Relaxed structures: bilayer VS2

The layers stand free in vacuum.

One layer alone (2 S and 1 V atoms), relaxed in r2SCAN+rVV10:
3
Lattice="3.1737 0 0 -1.5868 2.7485 0 0 0 25.92" pbc="T T F"
S 1.587 0.916 14.534
V 0 1.832 16.016
S 1.587 0.916 17.498
